Relaxed crystal structures

SrSiO3 (P-1), relaxed in HSEsol:
{"group": "P-1", "cell": {"a": 6.895, "b": 6.911, "c": 9.643, "alpha": 69.41, "beta": 83.32, "gamma": 75.27}, "sites": [["Sr", "2i", 0.0796, 0.4106, 0.3382], ["Sr", "2i", 0.2401, 0.2509, 0.9975], ["Sr", "2i", 0.413, 0.7672, 0.3486], ["Si", "2i", 0.0416, 0.0187, 0.705], ["Si", "2i", 0.2685, 0.7685, 0.9797], ["Si", "2i", 0.3834, 0.6634, 0.7073], ["O", "2i", 0.0355, 0.7392, 0.3941], ["O", "2i", 0.1331, 0.6016, 0.0571], ["O", "2i", 0.1397, 0.1, 0.2609], ["O", "2i", 0.1348, 0.9932, 0.8631], ["O", "2i", 0.2313, 0.8944, 0.6224], ["O", "2i", 0.2721, 0.4747, 0.7378], ["O", "2i", 0.3829, 0.8368, 0.0826], ["O", "2i", 0.4265, 0.3719, 0.4004], ["O", "2i", 0.4391, 0.6851, 0.862]]}
